Relaxed structures: Fm-3m Ni(110) on Pm-3m CsCl(110)

8 cells of Ni(110) on 3 of CsCl(110), with [001] along [1-11]; the film is strained by +2.2% and +2.2% in the plane and −2.4% along its normal. The learned potential PET-MAD placed the film on the substrate, for up to three pairs of terminations. DFT then relaxed up to 6 Å on each side of the interface, with the rest of the substrate held and the rest of the film rigid, and the same atoms of each slab alone.

The interface (Cl21Cs21Ni80), relaxed in r2SCAN+rVV10:
122
Lattice="4.0925 5.7877 0 -8.185 5.7877 0 0 0 44.8" pbc="T T F"
Cl -2.046 2.89 7.107
Cs -8.181 5.787 7.086
Cs -4.089 5.787 7.086
Cs 0.004 5.787 7.086
Cl -6.138 8.677 7.107
Cl -2.046 8.677 7.107
Cs -4.085 2.9 9.974
Cs 0.008 2.9 9.974
Cl -6.141 5.788 9.953
Cl -2.049 5.788 9.953
Cl 2.044 5.788 9.953
Cs -4.085 8.688 9.974
Cs 0 0 12.885
Cl -2.046 2.894 12.885
Cl 2.046 2.894 12.885
Cs -4.093 5.788 12.885
Cs 0 5.788 12.885
Cl -2.046 8.681 12.885
Cs -4.092 2.894 15.779
Cs 0 2.894 15.779
Cl -6.139 5.788 15.779
Cl -2.046 5.788 15.779
Cl 2.046 5.788 15.779
Cs -4.093 8.681 15.779
Cs 0 0 18.673
Cl -2.046 2.894 18.673
Cl 2.046 2.894 18.673
Cs -4.093 5.788 18.673
Cs 0 5.788 18.673
Cl -2.046 8.681 18.673
Cl -6.142 5.759 21.507
Cl -2.023 5.84 21.507
Cl 2.059 5.807 21.494
Cs -4.054 2.907 21.586
Cs 0.015 2.913 21.591
Cs -4.109 8.692 21.605
Cs -0.05 0.035 24.342
Cs -4.079 5.783 24.276
Cs 0.082 5.819 24.349
Cl 1.9 2.742 24.563
Cl -1.837 3.099 24.568
Cl -2.027 8.716 24.743
Ni 1.148 2.291 26.878
Ni -1.083 3.643 26.881
Ni -0.995 8.073 26.951
Ni -3.012 9.469 26.956
Ni -3.045 5.142 27.095
Ni 3.076 5.139 27.083
Ni -5.065 6.602 27.093
Ni 1.105 6.619 27.078
Ni -0.94 1.55 28.097
Ni -3.049 2.975 28.142
Ni -5.086 4.424 28.135
Ni 1.018 4.405 28.071
Ni -7.127 5.871 28.085
Ni -0.976 5.872 28.064
Ni -3.018 7.324 28.119
Ni -5.061 8.773 28.123
Ni 1.073 2.266 29.295
Ni -0.987 3.702 29.294
Ni -0.983 8.029 29.32
Ni -3.039 9.494 29.322
Ni -3.025 5.155 29.373
Ni 3.103 5.154 29.365
Ni -5.077 6.597 29.373
Ni 1.066 6.588 29.362
Ni -0.972 1.542 30.541
Ni 1.049 4.414 30.538
Ni -7.124 5.878 30.54
Ni -0.98 5.869 30.541
Ni -3.03 2.978 30.557
Ni -5.085 4.416 30.556
Ni -3.02 7.332 30.558
Ni -5.078 8.768 30.558
Ni 1.062 2.255 31.747
Ni -0.985 3.702 31.747
Ni 3.108 5.153 31.749
Ni 1.064 6.594 31.748
Ni -3.029 5.151 31.756
Ni -5.076 6.595 31.756
Ni -0.98 8.042 31.754
Ni -3.03 9.495 31.754
Ni -0.984 1.532 32.97
Ni -3.03 2.979 32.97
Ni -5.076 4.426 32.97
Ni 1.063 4.426 32.97
Ni -7.122 5.873 32.97
Ni -0.984 5.873 32.97
Ni -3.03 7.32 32.97
Ni -5.076 8.767 32.97
Ni 1.063 2.256 34.167
Ni -0.984 3.703 34.167
Ni -3.03 5.15 34.167
Ni 3.109 5.15 34.167
Ni -5.076 6.597 34.167
Ni 1.063 6.597 34.167
Ni -0.984 8.044 34.167
Ni -3.03 9.491 34.167
Ni -0.984 1.532 35.364
Ni -3.03 2.979 35.364
Ni -5.076 4.426 35.364
Ni 1.063 4.426 35.364
Ni -7.122 5.873 35.364
Ni -0.984 5.873 35.364
Ni -3.03 7.32 35.364
Ni -5.076 8.767 35.364
Ni 1.063 2.256 36.561
Ni -0.984 3.703 36.561
Ni -3.03 5.15 36.561
Ni 3.109 5.15 36.561
Ni -5.076 6.597 36.561
Ni 1.063 6.597 36.561
Ni -0.984 8.044 36.561
Ni -3.03 9.491 36.561
Ni -0.984 1.532 37.759
Ni -3.03 2.979 37.759
Ni -5.076 4.426 37.759
Ni 1.063 4.426 37.759
Ni -7.122 5.873 37.759
Ni -0.984 5.873 37.759
Ni -3.03 7.32 37.759
Ni -5.076 8.767 37.759

The strained slab of Fm-3m Ni(110) alone (Ni80), relaxed in r2SCAN+rVV10:
80
Lattice="4.0925 5.7877 0 -8.185 5.7877 0 0 0 24" pbc="T T F"
Ni 1.061 2.254 6.653
Ni -0.985 3.701 6.653
Ni -3.031 5.148 6.653
Ni 3.107 5.148 6.653
Ni -5.077 6.595 6.653
Ni 1.061 6.595 6.653
Ni -0.985 8.042 6.653
Ni -3.031 9.489 6.653
Ni -0.985 1.53 7.745
Ni -3.031 2.977 7.745
Ni -5.078 4.424 7.745
Ni 1.061 4.424 7.745
Ni -7.124 5.871 7.745
Ni -0.985 5.871 7.745
Ni -3.031 7.318 7.745
Ni -5.078 8.765 7.745
Ni 1.063 2.257 8.973
Ni -0.983 3.704 8.973
Ni -3.029 5.151 8.973
Ni 3.11 5.151 8.973
Ni -5.075 6.598 8.973
Ni 1.064 6.598 8.973
Ni -0.983 8.045 8.973
Ni -3.029 9.492 8.973
Ni -0.985 1.53 10.183
Ni -3.031 2.977 10.183
Ni -5.078 4.424 10.183
Ni 1.061 4.424 10.183
Ni -7.124 5.871 10.183
Ni -0.985 5.871 10.183
Ni -3.031 7.318 10.183
Ni -5.078 8.765 10.183
Ni 1.06 2.253 11.387
Ni -0.986 3.7 11.387
Ni -3.032 5.147 11.387
Ni 3.107 5.147 11.387
Ni -5.078 6.594 11.387
Ni 1.06 6.594 11.387
Ni -0.986 8.041 11.387
Ni -3.032 9.488 11.387
Ni -0.983 1.533 12.599
Ni -3.03 2.98 12.599
Ni -5.076 4.427 12.599
Ni 1.063 4.427 12.599
Ni -7.122 5.874 12.599
Ni -0.983 5.874 12.599
Ni -3.03 7.321 12.599
Ni -5.076 8.768 12.599
Ni 1.063 2.256 13.796
Ni -0.983 3.703 13.796
Ni -3.03 5.15 13.796
Ni 3.109 5.15 13.796
Ni -5.076 6.597 13.796
Ni 1.063 6.597 13.796
Ni -0.983 8.044 13.796
Ni -3.03 9.491 13.796
Ni -0.983 1.533 14.993
Ni -3.03 2.98 14.993
Ni -5.076 4.427 14.993
Ni 1.063 4.427 14.993
Ni -7.122 5.874 14.993
Ni -0.983 5.874 14.993
Ni -3.03 7.321 14.993
Ni -5.076 8.768 14.993
Ni 1.063 2.256 16.19
Ni -0.983 3.703 16.19
Ni -3.03 5.15 16.19
Ni 3.109 5.15 16.19
Ni -5.076 6.597 16.19
Ni 1.063 6.597 16.19
Ni -0.983 8.044 16.19
Ni -3.03 9.491 16.19
Ni -0.983 1.533 17.387
Ni -3.03 2.98 17.387
Ni -5.076 4.427 17.387
Ni 1.063 4.427 17.387
Ni -7.122 5.874 17.387
Ni -0.983 5.874 17.387
Ni -3.03 7.321 17.387
Ni -5.076 8.768 17.387
